Relaxed structures from a DFT study of one Mo atom on free-standing pristine monolayer GaSe

They can include metastable forms and reference structures, such as a clean host or a free molecule. Learned potentials proposed many of the starting structures, and made any amorphous part.

A slab (Ga32MoSe32, net moment 4 μB), relaxed in r2SCAN+rVV10:
65
Lattice="15.0029 0 0 -7.5014 12.9929 0 0 0 19" pbc="T T F"
Se 1.883 1.078 6.111
Se 5.628 1.079 6.108
Se 9.372 1.079 6.109
Se 13.117 1.078 6.111
Se -0.002 4.341 6.111
Se 3.753 4.333 6.095
Se 7.5 4.33 6.112
Se 11.247 4.334 6.095
Se -1.875 7.585 6.108
Se 1.872 7.585 6.108
Se 5.624 7.58 6.113
Se 9.376 7.58 6.112
Se -3.747 10.827 6.108
Se -0.001 10.828 6.117
Se 3.743 10.827 6.108
Se 7.5 10.824 6.094
Ga -0.002 2.166 7.233
Ga 3.759 2.173 7.264
Ga 7.5 2.164 7.27
Ga 11.242 2.173 7.264
Ga -1.888 5.418 7.263
Ga 1.885 5.418 7.263
Ga 5.622 5.412 7.267
Ga 9.378 5.412 7.266
Ga -3.751 8.663 7.269
Ga -0.001 8.662 7.27
Ga 3.747 8.663 7.269
Ga 7.5 8.666 7.266
Ga -5.629 11.899 7.263
Ga -1.878 11.911 7.271
Ga 1.874 11.911 7.271
Ga 5.626 11.899 7.263
Ga -0.002 2.166 9.661
Ga 3.766 2.174 9.697
Ga 7.5 2.166 9.702
Ga 11.234 2.174 9.697
Ga -1.892 5.425 9.696
Ga 1.889 5.424 9.696
Ga 5.623 5.413 9.699
Ga 9.376 5.413 9.699
Ga -3.752 8.663 9.701
Ga -0.001 8.659 9.701
Ga 3.749 8.662 9.701
Ga 7.5 8.663 9.698
Ga -5.627 11.892 9.696
Ga -1.88 11.912 9.702
Ga 1.877 11.912 9.702
Ga 5.623 11.892 9.696
Se 1.863 1.089 10.865
Se 5.627 1.084 10.863
Se 9.373 1.084 10.863
Se 13.137 1.089 10.865
Se -0.002 4.319 10.866
Se 3.751 4.332 10.866
Se 7.5 4.332 10.855
Se 11.248 4.333 10.866
Se -1.879 7.581 10.863
Se 1.876 7.58 10.863
Se 5.625 7.579 10.854
Se 9.375 7.579 10.855
Se -3.753 10.826 10.863
Se -0.002 10.827 10.856
Se 3.749 10.826 10.863
Se 7.5 10.825 10.865
Mo -0.003 2.163 12.906

A slab (Ga32MoSe32, net moment 4 μB), relaxed in r2SCAN+rVV10:
65
Lattice="15.0029 0 0 -7.5014 12.9929 0 0 0 19" pbc="T T F"
Se 1.907 1.102 6.143
Se 5.66 1.091 6.106
Se 9.398 1.094 6.109
Se 13.153 1.101 6.132
Se 0.027 4.348 6.128
Se 7.527 4.347 6.115
Se 3.774 4.358 6.106
Se 11.282 4.358 6.107
Se -1.846 7.597 6.123
Se 1.901 7.596 6.125
Se 5.645 7.594 6.108
Se 9.414 7.594 6.107
Se -3.723 10.844 6.127
Se 0.026 10.843 6.125
Se 3.778 10.845 6.13
Se 7.529 10.843 6.132
Ga 0.025 2.185 7.284
Ga 3.8 2.195 7.275
Ga 7.528 2.179 7.271
Ga 11.264 2.193 7.273
Ga -1.852 5.433 7.279
Ga 1.906 5.431 7.28
Ga 5.651 5.432 7.271
Ga 9.405 5.432 7.269
Ga -3.724 8.675 7.279
Ga 0.028 8.679 7.284
Ga 3.78 8.675 7.279
Ga 7.53 8.66 7.272
Ga -5.597 11.924 7.284
Ga -1.847 11.93 7.28
Ga 1.9 11.93 7.28
Ga 5.653 11.927 7.283
Ga 0.025 2.192 9.719
Ga 3.799 2.195 9.71
Ga 7.527 2.182 9.703
Ga 11.261 2.193 9.708
Ga -1.854 5.431 9.712
Ga 1.907 5.429 9.713
Ga 5.652 5.43 9.703
Ga 9.403 5.43 9.701
Ga -3.726 8.674 9.712
Ga 0.026 8.678 9.715
Ga 3.781 8.673 9.711
Ga 7.529 8.657 9.708
Ga -5.591 11.92 9.719
Ga -1.847 11.932 9.713
Ga 1.899 11.932 9.711
Ga 5.647 11.923 9.72
Se 1.887 1.091 10.903
Se 5.66 1.102 10.874
Se 9.397 1.103 10.869
Se 13.172 1.09 10.912
Se 7.528 4.348 10.859
Se 0.027 4.352 10.877
Se 3.783 4.353 10.874
Se 11.272 4.352 10.869
Se -1.85 7.595 10.873
Se 1.904 7.595 10.872
Se 5.653 7.588 10.869
Se 9.404 7.588 10.869
Se -3.721 10.842 10.877
Se 0.027 10.846 10.872
Se 3.775 10.842 10.874
Se 7.529 10.863 10.912
Mo 0.034 0.021 12.894

A slab (Ga32MoSe32, net moment 2 μB), relaxed in r2SCAN+rVV10:
65
Lattice="15.0029 0 0 -7.5014 12.9929 0 0 0 19" pbc="T T F"
Se 1.88 1.102 6.145
Se 13.119 1.101 6.145
Se -3.696 10.791 6.07
Se -0.001 10.807 6.141
Se 3.693 10.791 6.071
Se 7.5 10.866 6.11
Se 5.633 1.105 6.194
Se 9.366 1.105 6.194
Se -0.001 4.315 6.185
Se 3.772 4.344 6.24
Se 11.228 4.344 6.24
Se 7.5 4.37 6.218
Se -1.875 7.553 6.169
Se 1.872 7.553 6.168
Se 5.66 7.624 6.274
Se 9.34 7.623 6.273
Ga -5.568 11.891 7.21
Ga 5.566 11.891 7.212
Ga -0.002 2.15 7.333
Ga 3.734 2.154 7.337
Ga 11.266 2.154 7.338
Ga -0.001 8.643 7.319
Ga -3.728 8.671 7.335
Ga 3.725 8.67 7.335
Ga -1.872 11.899 7.285
Ga 1.869 11.898 7.285
Ga 7.5 2.204 7.361
Ga -1.868 5.407 7.354
Ga 1.865 5.407 7.354
Ga 5.64 5.453 7.406
Ga 9.36 5.453 7.406
Ga 7.501 8.781 7.496
Ga -5.431 11.646 9.639
Ga 5.427 11.645 9.641
Ga -1.827 11.901 9.714
Ga 1.823 11.901 9.714
Ga 3.747 2.097 9.776
Ga 11.253 2.097 9.776
Ga -0.002 2.175 9.769
Ga 7.499 2.228 9.793
Ga -1.871 5.391 9.782
Ga 1.868 5.392 9.782
Ga 5.651 5.503 9.835
Ga 9.35 5.503 9.836
Ga -3.717 8.642 9.774
Ga -0.002 8.628 9.755
Ga 3.713 8.641 9.773
Ga 7.5 9.312 9.93
Se 5.638 1.062 10.919
Se 9.361 1.062 10.919
Se -0.002 4.316 10.947
Se 3.742 4.291 10.925
Se 11.258 4.291 10.925
Se 1.861 7.55 10.94
Se -1.864 7.55 10.939
Se 5.667 7.732 10.905
Se 9.332 7.731 10.906
Se -3.614 10.811 10.941
Se -0.002 10.808 10.898
Se 3.609 10.81 10.942
Se 1.742 0.951 10.974
Se 13.257 0.951 10.975
Se 7.5 4.373 10.997
Mo 7.5 11.835 11.001
Se 7.502 10.745 12.931

A slab (Ga32MoSe32), relaxed in r2SCAN+rVV10:
65
Lattice="15.0029 0 0 -7.5014 12.9929 0 0 0 19" pbc="T T F"
Se 7.5 10.828 6.644
Se 1.889 1.115 7.089
Se 5.628 1.086 7.124
Se 9.371 1.086 7.125
Se 13.11 1.116 7.089
Se -0.001 4.321 7.141
Se 3.752 4.329 7.13
Se 7.5 4.327 7.122
Se 11.247 4.329 7.129
Se 5.603 7.549 7.09
Se 9.396 7.55 7.091
Se -1.884 7.584 7.14
Se 1.881 7.583 7.138
Se -3.715 10.825 7.087
Se -0.002 10.832 7.132
Se 3.713 10.825 7.087
Ga 7.498 8.728 8.072
Ga -5.682 11.876 8.074
Ga 5.68 11.878 8.074
Ga -0.001 2.136 8.284
Ga 3.754 2.164 8.285
Ga 7.499 2.167 8.284
Ga 11.245 2.164 8.285
Ga -1.879 5.413 8.285
Ga 1.875 5.413 8.286
Ga 5.63 5.408 8.284
Ga 9.37 5.409 8.284
Ga -3.776 8.677 8.283
Ga -0.002 8.663 8.287
Ga 3.771 8.677 8.282
Ga -1.876 11.917 8.286
Ga 1.874 11.917 8.285
Mo 7.5 10.829 9.5
Ga -0.001 2.136 10.717
Ga 3.755 2.163 10.715
Ga 7.5 2.167 10.714
Ga 11.246 2.164 10.715
Ga -1.879 5.413 10.712
Ga 1.875 5.413 10.713
Ga 5.63 5.409 10.713
Ga 9.37 5.408 10.714
Ga -3.775 8.677 10.716
Ga 0 8.663 10.714
Ga 3.773 8.677 10.715
Ga -1.877 11.917 10.715
Ga 1.873 11.917 10.715
Ga 7.503 8.727 10.926
Ga -5.685 11.879 10.927
Ga 5.68 11.878 10.928
Se 1.89 1.116 11.913
Se 5.629 1.086 11.875
Se 9.371 1.086 11.874
Se 13.11 1.115 11.912
Se -0.002 4.322 11.858
Se 3.753 4.329 11.869
Se 7.499 4.327 11.877
Se 11.247 4.329 11.869
Se 9.398 7.549 11.91
Se -1.884 7.584 11.86
Se 1.883 7.584 11.861
Se 5.605 7.55 11.907
Se -3.717 10.825 11.912
Se -0.002 10.832 11.868
Se 3.713 10.825 11.912
Se 7.499 10.828 12.356

A slab (Ga32MoSe32, net moment 2 μB), relaxed in r2SCAN+rVV10:
65
Lattice="15.0029 0 0 -7.5014 12.9929 0 0 0 19" pbc="T T F"
Se 1.96 1.133 6.869
Se 13.04 1.133 6.868
Se 7.5 10.729 6.868
Se 5.632 1.083 7.247
Se 9.367 1.083 7.247
Se 3.753 4.338 7.247
Se 7.5 4.331 7.206
Se 11.246 4.338 7.247
Se -1.868 7.585 7.235
Se 1.865 7.585 7.235
Se 5.621 7.573 7.247
Se 9.379 7.573 7.247
Se -0.002 10.817 7.235
Se -0.002 4.196 7.456
Se -3.869 10.895 7.456
Se 3.866 10.895 7.456
Ga -0.002 1.748 8.279
Ga 3.667 2.118 8.31
Ga 11.333 2.118 8.31
Ga 7.5 8.758 8.311
Ga -5.99 12.119 8.278
Ga 5.987 12.12 8.279
Ga 7.5 2.184 8.39
Ga -1.886 5.413 8.399
Ga 1.883 5.413 8.399
Ga 5.64 5.405 8.39
Ga 9.36 5.405 8.39
Ga -3.757 8.655 8.399
Ga -0.001 8.662 8.405
Ga 3.754 8.655 8.399
Ga -1.874 11.919 8.399
Ga 1.87 11.918 8.399
Mo 15.001 0 10.302
Ga 3.697 2.136 10.775
Ga 11.303 2.136 10.775
Ga 7.5 2.195 10.817
Ga 5.649 5.4 10.817
Ga 9.351 5.4 10.817
Ga -1.944 5.468 10.815
Ga 1.941 5.468 10.816
Ga -3.74 8.577 10.815
Ga 3.736 8.577 10.816
Ga 7.5 8.724 10.776
Ga -1.797 11.942 10.816
Ga 1.794 11.942 10.816
Ga -0.002 8.662 10.85
Ga -0.001 2.337 10.975
Ga -5.48 11.825 10.975
Ga 5.476 11.825 10.976
Se 5.614 1.109 11.956
Se 9.386 1.109 11.955
Se 3.766 4.309 11.956
Se 7.5 4.332 12.015
Se 11.234 4.31 11.956
Se -0.002 4.447 11.975
Se -1.873 7.582 12.045
Se 1.87 7.582 12.045
Se 5.652 7.576 11.955
Se 9.348 7.576 11.955
Se -3.652 10.77 11.976
Se -0.002 10.823 12.045
Se 3.648 10.769 11.976
Se 1.923 1.111 12.131
Se 13.077 1.111 12.131
Se 7.5 10.772 12.132

A slab (Ga32MoSe32), relaxed in r2SCAN+rVV10:
65
Lattice="15.0029 0 0 -7.5014 12.9929 0 0 0 19" pbc="T T F"
Se 13.003 1.014 5.996
Se -0.002 4.471 5.998
Se 1.91 1.063 6.08
Se 7.489 4.338 6.233
Se 11.238 4.338 6.235
Se 1.853 7.616 6.225
Se 5.609 7.589 6.234
Se 9.364 7.585 6.233
Se 3.706 10.827 6.225
Se -0.055 10.858 6.228
Se 5.553 1.117 6.334
Se 9.322 1.093 6.26
Se 3.746 4.321 6.257
Se -1.912 7.619 6.26
Se 7.507 10.837 6.256
Se -3.817 10.872 6.334
Ga -0.058 2.198 6.822
Ga 11.262 2.141 7.319
Ga -1.85 5.416 7.32
Ga 1.867 5.434 7.335
Ga 5.604 11.907 7.334
Ga 7.455 2.193 7.432
Ga 5.618 5.424 7.398
Ga 9.351 5.428 7.396
Ga -3.797 8.687 7.431
Ga -0.02 8.705 7.394
Ga 3.737 8.669 7.394
Ga 7.488 8.664 7.398
Ga 1.827 11.906 7.394
Ga 3.643 2.178 7.523
Ga -1.909 11.929 7.456
Ga -5.691 11.997 7.521
Ga -0.13 2.233 9.209
Ga 11.288 2.171 9.772
Ga -1.861 5.378 9.773
Ga 1.918 5.427 9.779
Ga 5.627 5.416 9.826
Ga 9.358 5.425 9.829
Ga -0.015 8.702 9.823
Ga 3.746 8.665 9.826
Ga 7.5 8.661 9.826
Ga 1.832 11.902 9.823
Ga 5.635 11.865 9.779
Ga 7.434 2.181 9.855
Ga -3.797 8.712 9.855
Ga -1.937 11.945 9.881
Ga 3.318 2.104 10
Ga -5.789 12.317 9.997
Se 9.413 1.095 10.948
Se 13.367 1.084 10.9
Se 0.12 4.12 10.898
Se 11.284 4.312 10.945
Se -1.868 7.541 10.947
Se 5.506 1.14 10.961
Se 7.503 4.346 11.01
Se 3.742 4.381 10.977
Se 1.847 7.58 10.96
Se 5.618 7.585 10.98
Se 9.365 7.57 11.01
Se -0.036 10.848 11.02
Se 7.454 10.811 10.977
Se -3.86 10.902 10.961
Se 3.735 10.851 10.96
Mo 1.135 1.51 11.376
Se 2.461 0.739 13.004
